Relaxed structures: P-31m CaSb2O6(10-12) on Cmcm Ta3N5(110)

1 cell of CaSb2O6(10-12) on 1 of Ta3N5(110), with [1-210] along [1-10]; the film is strained by +4.2% and −1.0% in the plane and −1.4% along its normal. The learned potential PET-MAD placed the film on the substrate, for up to three pairs of terminations. DFT then relaxed up to 6 Å on each side of the interface, with the rest of the substrate held and the rest of the film rigid, and the same atoms of each slab alone.

The interface (9 Ca, 70 N, 54 O, 18 Sb and 42 Ta atoms), relaxed in r2SCAN+rVV10:
193
Lattice="5.4743 0 0 0 10.272 0 0 0 57.6" pbc="T T F"
N 0.017 5.902 6.742
N 0.022 9.509 6.744
N 0.725 2.568 7.045
Ta 0.86 7.705 7.278
Ta 1.366 0.642 7.463
Ta 1.364 4.5 7.463
N 2.422 6.398 7.585
N 2.427 9.009 7.58
N 3.302 1.212 7.945
N 3.303 3.927 7.94
Ta 4.069 5.758 8.221
Ta 4.071 9.65 8.223
Ta 4.644 2.568 8.498
N 5.16 7.705 8.769
N 0.367 0.751 9.031
N 0.366 4.384 9.03
N 3.914 5.898 10.336
N 3.913 9.512 10.335
N 4.569 2.568 10.592
Ta 4.955 7.702 10.795
Ta 0.092 0.607 11.023
Ta 0.092 4.526 11.023
N 0.919 6.36 11.376
N 0.922 9.046 11.377
N 1.83 1.224 11.643
N 1.83 3.912 11.643
Ta 2.659 5.753 11.957
Ta 2.659 9.655 11.957
Ta 3.265 2.568 12.186
N 3.649 7.704 12.331
N 4.333 0.757 12.59
N 4.333 4.379 12.59
N 2.53 5.893 13.979
N 2.53 9.515 13.979
N 3.214 2.568 14.238
Ta 3.597 7.704 14.383
Ta 4.203 0.617 14.612
Ta 4.203 4.519 14.612
N 5.033 6.36 14.926
N 5.033 9.048 14.926
N 0.459 1.224 15.267
N 0.459 3.912 15.267
Ta 1.289 5.753 15.58
Ta 1.289 9.655 15.58
Ta 1.895 2.568 15.81
N 2.278 7.704 15.955
N 2.962 0.757 16.213
N 2.962 4.379 16.213
N 1.159 5.893 17.602
N 1.159 9.515 17.602
N 1.843 2.568 17.861
Ta 2.226 7.704 18.006
Ta 2.832 0.617 18.235
Ta 2.832 4.519 18.235
N 3.662 6.36 18.549
N 3.662 9.048 18.549
N 4.563 1.224 18.89
N 4.563 3.912 18.89
Ta 5.392 5.753 19.204
Ta 5.392 9.655 19.204
Ta 0.524 2.568 19.433
N 0.907 7.704 19.578
N 1.591 0.757 19.837
N 1.591 4.379 19.837
N 5.263 5.893 21.226
N 5.263 9.515 21.226
N 0.472 2.568 21.485
Ta 0.856 7.704 21.63
Ta 1.462 0.617 21.859
Ta 1.462 4.519 21.859
N 2.291 6.36 22.173
N 2.291 9.048 22.173
N 3.192 1.224 22.513
N 3.192 3.912 22.513
Ta 4.021 5.753 22.827
Ta 4.021 9.655 22.827
Ta 4.627 2.568 23.057
N 5.011 7.704 23.202
N 0.221 0.757 23.46
N 0.221 4.379 23.46
N 3.892 5.893 24.849
N 3.892 9.515 24.849
N 4.576 2.568 25.108
Ta 4.959 7.704 25.253
Ta 0.091 0.617 25.482
Ta 0.091 4.519 25.482
N 0.915 6.364 25.786
N 0.925 9.049 25.774
N 1.83 1.233 26.114
N 1.813 3.905 26.139
Ta 2.632 5.715 26.408
Ta 2.645 9.682 26.4
Ta 3.272 2.527 26.773
N 3.619 7.728 26.809
N 4.365 0.795 27.145
N 4.321 4.325 27.073
N 2.511 5.831 28.408
N 2.461 9.599 28.395
Ta 3.656 7.713 28.816
N 3.103 2.569 28.855
Ta 4.189 4.548 29.053
N 5.093 6.361 29.152
Ta 4.219 0.675 29.262
N 4.993 9.086 29.401
N 0.342 3.926 30.013
Ta 1.386 5.918 30.01
Ta 1.431 9.584 29.954
N 0.364 1.198 30.229
N 2.126 7.731 30.259
N 2.984 4.559 30.742
N 2.851 0.591 30.762
Ta 2.039 2.514 30.751
O 0.316 5.889 31.838
Sb 4.769 4.082 31.915
O 3.603 2.537 32.158
O 0.944 3.083 32.43
O 3.426 7.536 32.509
Ca 4.704 0.564 32.635
O 0.599 8.527 32.98
Sb 5.024 6.851 33.41
O 4.25 4.98 33.612
O 2.91 9.995 33.811
Sb 2.292 8.106 34.014
O 1.261 6.426 34.367
O 0.484 1.11 34.601
Ca 2.187 4.22 34.637
O 3.984 7.502 34.982
O 3.238 2.167 35.157
Sb 2.2 0.489 35.496
O 1.535 8.904 35.693
O 0.195 3.616 35.932
Sb 4.945 1.769 36.176
O 3.915 0.098 36.495
O 3.24 5.042 36.729
Ca 4.977 8.259 36.923
O 1.178 1.139 37.064
O 0.515 6.133 37.313
Sb 4.965 4.444 37.615
O 4.261 2.585 37.84
O 2.933 7.579 38.09
Sb 2.227 5.72 38.315
O 1.203 4.033 38.617
O 0.516 9.017 38.889
Ca 2.227 1.921 39.044
O 3.939 5.095 39.197
O 3.252 10.081 39.47
Sb 2.228 8.392 39.771
O 1.524 6.534 39.996
O 0.195 1.255 40.247
Sb 4.965 9.669 40.471
O 3.94 7.982 40.773
O 3.253 2.693 41.046
Ca 4.964 5.869 41.201
O 1.202 9.044 41.353
O 0.515 3.758 41.626
Sb 4.965 2.069 41.928
O 4.261 0.21 42.153
O 2.933 5.204 42.403
Sb 2.227 3.346 42.628
O 1.203 1.658 42.93
O 0.516 6.642 43.202
Ca 2.227 9.818 43.357
O 3.939 2.72 43.51
O 3.252 7.706 43.783
Sb 2.228 6.018 44.084
O 1.524 4.159 44.31
O 0.195 9.152 44.56
Sb 4.965 7.294 44.784
O 3.94 5.607 45.087
O 3.253 0.318 45.359
Ca 4.989 3.519 45.573
O 1.188 6.646 45.657
O 0.534 1.391 45.978
Sb 4.979 9.965 46.23
O 4.262 8.116 46.457
O 2.975 2.806 46.82
Sb 2.25 0.957 46.967
O 1.188 9.559 47.276
O 0.578 4.206 47.611
Ca 2.221 7.358 47.632
O 3.98 0.332 47.824
O 3.334 5.274 48.222
Sb 2.292 3.608 48.541
O 1.633 1.697 48.723
O 0.225 6.772 48.721
Sb 5.059 4.89 49.236
O 4.01 3.182 49.547
O 2.981 8.217 49.505
Ca 5.117 1.043 49.669
O 1.213 4.161 50.093
Sb 4.67 7.755 50.079
O 0.001 9.318 50.677
O 4.52 5.962 50.849

The strained slab of P-31m CaSb2O6(10-12) alone (9 Ca, 54 O and 18 Sb atoms), relaxed in r2SCAN+rVV10:
81
Lattice="5.4743 0 0 0 10.272 0 0 0 33.6" pbc="T T F"
O 5.385 5.812 7.159
O 4.446 2.462 7.328
Sb 5.245 4.022 7.926
O 3.229 7.607 7.919
Ca 4.795 0.446 8.302
O 1.458 3.571 8.496
O 0.431 8.576 8.458
Sb 4.852 6.876 8.777
O 4.219 4.997 9.291
O 2.801 10.064 9.273
Sb 2.146 8.152 9.466
O 1.104 6.494 9.787
O 0.449 1.159 10.165
Ca 2.218 4.404 10.379
O 3.858 7.551 10.396
O 3.242 2.203 10.723
Sb 2.181 0.532 11.021
O 1.467 8.955 11.181
O 0.171 3.644 11.546
Sb 4.926 1.795 11.764
O 3.893 0.102 12.019
O 3.259 5.117 12.35
Ca 4.928 8.244 12.426
O 1.173 1.163 12.618
O 0.506 6.153 12.917
Sb 4.956 4.464 13.219
O 4.252 2.606 13.444
O 2.923 7.599 13.694
Sb 2.218 5.741 13.919
O 1.194 4.054 14.221
O 0.507 9.037 14.493
Ca 2.217 1.941 14.648
O 3.929 5.116 14.8
O 3.243 10.102 15.074
Sb 2.219 8.413 15.375
O 1.514 6.554 15.601
O 0.186 1.276 15.851
Sb 4.955 9.689 16.075
O 3.931 8.002 16.378
O 3.244 2.714 16.65
Ca 4.955 5.89 16.805
O 1.192 9.065 16.957
O 0.506 3.778 17.23
Sb 4.956 2.089 17.532
O 4.252 0.231 17.757
O 2.923 5.224 18.007
Sb 2.218 3.366 18.232
O 1.194 1.679 18.534
O 0.507 6.662 18.806
Ca 2.217 9.838 18.961
O 3.929 2.741 19.114
O 3.243 7.727 19.387
Sb 2.219 6.038 19.688
O 1.514 4.179 19.914
O 0.186 9.173 20.164
Sb 4.955 7.315 20.388
O 3.931 5.627 20.691
O 3.244 0.339 20.963
Ca 4.98 3.539 21.177
O 1.178 6.667 21.261
O 0.525 1.412 21.582
Sb 4.97 9.986 21.834
O 4.253 8.136 22.061
O 2.966 2.826 22.424
Sb 2.241 0.978 22.572
O 1.178 9.579 22.881
O 0.569 4.227 23.215
Ca 2.212 7.379 23.236
O 3.97 0.352 23.428
O 3.325 5.294 23.826
Sb 2.283 3.629 24.145
O 1.623 1.718 24.327
O 0.215 6.793 24.325
Sb 5.05 4.911 24.84
O 2.971 8.238 25.109
O 4.001 3.202 25.151
Ca 5.107 1.064 25.274
O 1.204 4.181 25.697
Sb 4.661 7.775 25.683
O 5.466 9.338 26.281
O 4.511 5.983 26.453
